Relaxed crystal structures

MgTa3C4 (Pm-3m), relaxed in r2SCAN:
{"group": "Pm-3m", "cell": {"a": 4.453}, "sites": [["Mg", "1a", 0, 0, 0], ["Ta", "3c", 0, 0.5, 0.5], ["C", "1b", 0.5, 0.5, 0.5], ["C", "3d", 0.5, 0, 0]]}

Sc2TaMoC4 (R-3m), relaxed in r2SCAN:
{"group": "R-3m", "cell": {"a": 3.159, "c": 31.639}, "sites": [["Mo", "3a", 0, 0, 0], ["Ta", "3b", 0, 0, 0.5], ["Sc", "6c", 0, 0, 0.2509], ["C", "6c", 0, 0, 0.3718], ["C", "6c", 0, 0, 0.1273]]}

Lu2TaMoC4 (R-3m), relaxed in r2SCAN:
{"group": "R-3m", "cell": {"a": 3.221, "c": 32.431}, "sites": [["Mo", "3a", 0, 0, 0], ["Ta", "3b", 0, 0, 0.5], ["Lu", "6c", 0, 0, 0.251], ["C", "6c", 0, 0, 0.3705], ["C", "6c", 0, 0, 0.1287]]}

Lu2NbMoC4 (R-3m), relaxed in r2SCAN:
{"group": "R-3m", "cell": {"a": 3.225, "c": 32.447}, "sites": [["Mo", "3a", 0, 0, 0], ["Nb", "3b", 0, 0, 0.5], ["Lu", "6c", 0, 0, 0.251], ["C", "6c", 0, 0, 0.3704], ["C", "6c", 0, 0, 0.1283]]}

Sc2NbMoC4 (R-3m), relaxed in r2SCAN:
{"group": "R-3m", "cell": {"a": 3.163, "c": 31.662}, "sites": [["Mo", "3a", 0, 0, 0], ["Nb", "3b", 0, 0, 0.5], ["Sc", "6c", 0, 0, 0.2509], ["C", "6c", 0, 0, 0.3717], ["C", "6c", 0, 0, 0.127]]}

Sc2TaWC4 (R-3m), relaxed in r2SCAN:
{"group": "R-3m", "cell": {"a": 3.159, "c": 31.646}, "sites": [["W", "3a", 0, 0, 0], ["Ta", "3b", 0, 0, 0.5], ["Sc", "6c", 0, 0, 0.2507], ["C", "6c", 0, 0, 0.3715], ["C", "6c", 0, 0, 0.1272]]}

Sc2TaMoC4 (P2/m), relaxed in r2SCAN:
{"group": "P2/m", "cell": {"a": 5.468, "b": 3.157, "c": 5.581, "beta": 109.01}, "sites": [["Mo", "1a", 0, 0, 0], ["Ta", "1e", 0.5, 0.5, 0], ["Sc", "1f", 0, 0.5, 0.5], ["Sc", "1g", 0.5, 0, 0.5], ["C", "2m", 0.7463, 0, 0.2331], ["C", "2n", 0.2417, 0.5, 0.2327]]}

Sc2TaMoC4 (P63/mmc), relaxed in r2SCAN:
{"group": "P6_3/mmc", "cell": {"a": 3.167, "c": 20.976}, "sites": [["Ta", "2a", 0, 0, 0], ["Mo", "2c", "1/3", "2/3", 0.25], ["Sc", "4f", "1/3", "2/3", 0.6264], ["C", "4f", "1/3", "2/3", 0.0591], ["C", "4e", 0, 0, 0.1931]]}

Sc2TaMoC4 (Imma), relaxed in r2SCAN:
{"group": "Imma", "cell": {"a": 6.345, "b": 6.384, "c": 8.994}, "sites": [["Sc", "4a", 0, 0, 0], ["Sc", "4c", 0.25, 0.25, 0.25], ["Ta", "4b", 0, 0, 0.5], ["Mo", "4d", 0.25, 0.25, 0.75], ["C", "8h", 0, 0.0128, 0.7455], ["C", "8i", 0.2397, 0.25, 0.5066]]}
